Relaxed structures: Pbam Bi2Al4O9(010) on F-43m SiGe(110)

1 cell of Bi2Al4O9(010) on 2 of SiGe(110), with [001] along [001]; the film is strained by +1.6% and −2.6% in the plane and +0.2% along its normal. The learned potential PET-MAD placed the film on the substrate, for up to three pairs of terminations. DFT then relaxed up to 6 Å on each side of the interface, with the rest of the substrate held and the rest of the film rigid, and the same atoms of each slab alone.

The interface (20 Al, 10 Bi, 24 Ge, 4 H, 45 O and 24 Si atoms), relaxed in r2SCAN+rVV10:
127
Lattice="0 5.5305 0 -7.8213 0 0 0 0 60.48" pbc="T T F"
H -7.807 0.519 7.503
H -3.897 0.519 7.503
H -5.859 3.64 7.473
H -1.949 3.64 7.473
Si -7.814 1.399 8.71
Si -3.903 1.399 8.71
Ge -5.858 2.748 8.726
Ge -1.948 2.748 8.726
Ge -7.814 0.002 10.646
Ge -3.903 0.002 10.646
Si -5.86 4.153 10.645
Si -1.95 4.153 10.645
Si -7.819 1.384 12.598
Si -3.908 1.384 12.598
Ge -5.862 2.767 12.6
Ge -1.952 2.767 12.6
Ge -3.911 0 14.554
Ge 0 0 14.554
Si -5.866 4.148 14.554
Si -1.955 4.148 14.554
Si -3.911 1.383 16.509
Si 0 1.383 16.509
Ge -5.866 2.765 16.509
Ge -1.955 2.765 16.509
Ge -3.911 0 18.465
Ge 0 0 18.465
Si -5.866 4.148 18.465
Si -1.955 4.148 18.465
Si -3.911 1.383 20.42
Si 0 1.383 20.42
Ge -5.866 2.765 20.42
Ge -1.955 2.765 20.42
Ge -3.911 0 22.375
Ge 0 0 22.375
Si -5.866 4.148 22.375
Si -1.955 4.148 22.375
Si -3.911 1.383 24.331
Si 0 1.383 24.331
Ge -5.866 2.765 24.331
Ge -1.955 2.765 24.331
Si -1.937 4.181 26.244
Ge -7.803 0.006 26.286
Ge -3.928 5.527 26.279
Si -5.881 4.124 26.352
Si -3.909 1.491 28.162
Ge -1.883 2.8 28.17
Si -7.818 1.284 28.307
Ge -5.942 2.743 28.365
Ge -4.033 5.415 29.884
Si -1.905 4.272 30.098
Ge -7.777 0.109 30.443
Si -5.879 4.091 30.41
Bi -2.237 1.875 31.269
O -4.328 0.714 31.55
O -5.307 3.716 31.91
Al -4.449 5.009 32.822
O -2.674 2.163 33.431
O -2.713 4.913 33.378
Al -1.772 0.751 34.25
Al -1.784 3.577 34.238
O -5.354 5.3 34.302
O -0.614 2.171 34.645
O -0.566 4.938 34.614
Al -6.749 5.022 35.314
Bi -4.463 2.108 35.378
O -2.76 0.796 35.796
O -2.754 3.546 35.793
O -6.614 3.61 36.413
O -6.656 0.837 36.476
Bi -0.409 2.249 36.775
Al -2.959 4.931 36.876
O -4.574 2.191 37.541
O -4.595 4.966 37.47
Al -5.674 0.769 38.144
Al -5.671 3.631 38.14
O -1.763 4.955 38.141
O -6.781 2.2 38.708
O -6.757 4.965 38.838
Al -0.589 4.967 39.432
Bi -3.085 2.211 39.469
O -4.683 0.82 39.817
O -4.682 3.582 39.82
O -0.776 0.821 40.521
O -0.772 3.581 40.521
Bi -6.997 2.206 40.869
Al -4.497 4.969 40.907
O -2.843 4.967 41.499
O -2.868 2.204 41.63
Al -1.763 0.772 42.195
Al -1.759 3.634 42.201
O -5.674 4.971 42.196
O -0.654 2.204 42.765
O -0.675 4.971 42.893
Bi -4.345 2.197 43.531
Al -6.844 4.963 43.491
O -2.754 0.821 43.876
O -2.745 3.582 43.875
O -6.658 0.82 44.578
O -6.658 3.581 44.582
Bi -0.434 2.192 44.925
Al -2.936 4.965 44.966
O -4.588 4.966 45.563
O -4.565 2.2 45.693
Al -5.674 0.769 46.261
Al -5.671 3.631 46.257
O -1.763 4.955 46.258
O -6.781 2.2 46.825
O -6.763 4.96 46.942
Bi -3.082 2.14 47.586
Al -0.582 4.994 47.554
O -4.663 3.548 47.881
O -4.729 0.793 47.971
O -0.812 0.843 48.65
O -0.797 3.608 48.66
Bi -6.846 2.31 49.01
Al -4.608 4.892 49.03
O -2.924 2.241 49.721
O -3.034 5.001 49.838
O -6.056 4.503 49.926
Al -1.807 0.842 50.187
Al -1.821 3.658 50.197
O -0.902 5.026 51.054
O -1.062 2.277 51.174
Al -6.941 4.97 51.364
O -6.408 1.065 51.71
O -6.764 3.89 52.712
Bi -7.66 2.111 52.925

The strained slab of Pbam Bi2Al4O9(010) alone (20 Al, 10 Bi and 45 O atoms), relaxed in r2SCAN+rVV10:
75
Lattice="0 5.5305 0 -7.8213 0 0 0 0 34.56" pbc="T T F"
Bi -3.648 2.174 6.553
O -4.578 3.937 6.769
O -4.921 1.121 7.735
Al -4.386 5.03 8.104
O -2.472 2.337 8.331
O -2.6 5.086 8.416
Al -1.697 0.899 9.289
Al -1.681 3.718 9.279
O -5.264 4.575 9.55
O -0.469 5.06 9.639
O -0.571 2.298 9.745
Bi -4.464 2.366 10.461
Al -6.713 4.957 10.45
O -2.693 0.904 10.829
O -2.701 3.667 10.821
O -6.6 0.856 11.511
O -6.673 3.614 11.6
Bi -0.419 2.203 11.883
Al -2.923 5.054 11.926
O -4.565 5.023 12.538
O -4.55 2.272 12.623
Al -5.653 0.827 13.227
Al -5.65 3.689 13.223
O -1.742 5.013 13.224
O -6.76 2.258 13.791
O -6.736 5.023 13.922
Al -0.568 5.025 14.515
Bi -3.064 2.269 14.553
O -4.662 0.878 14.9
O -4.661 3.639 14.904
O -0.755 0.879 15.604
O -0.751 3.638 15.604
Bi -6.977 2.264 15.952
Al -4.476 5.027 15.991
O -2.822 5.024 16.582
O -2.847 2.262 16.714
Al -1.742 0.83 17.279
Al -1.738 3.692 17.284
O -5.654 5.029 17.279
O -0.633 2.261 17.848
O -0.654 5.028 17.976
Bi -4.324 2.255 18.614
Al -6.824 5.021 18.575
O -2.733 0.878 18.959
O -2.724 3.64 18.959
O -6.638 0.878 19.661
O -6.637 3.639 19.666
Bi -0.413 2.25 20.009
Al -2.915 5.022 20.049
O -4.567 5.023 20.647
O -4.544 2.258 20.776
Al -5.653 0.827 21.345
Al -5.65 3.689 21.34
O -1.742 5.013 21.341
O -6.76 2.258 21.909
O -6.742 5.017 22.025
Al -0.561 5.052 22.638
Bi -3.062 2.198 22.67
O -4.642 3.605 22.964
O -4.708 0.851 23.054
O -0.792 0.901 23.734
O -0.776 3.665 23.744
Bi -6.825 2.368 24.093
Al -4.587 4.95 24.113
O -2.903 2.299 24.804
O -3.013 5.059 24.921
O -6.035 4.561 25.01
Al -1.786 0.9 25.271
Al -1.801 3.716 25.281
O -0.882 5.084 26.137
O -1.042 2.335 26.257
Al -6.92 5.028 26.447
O -6.388 1.122 26.793
O -6.744 3.948 27.796
Bi -7.64 2.168 28.008
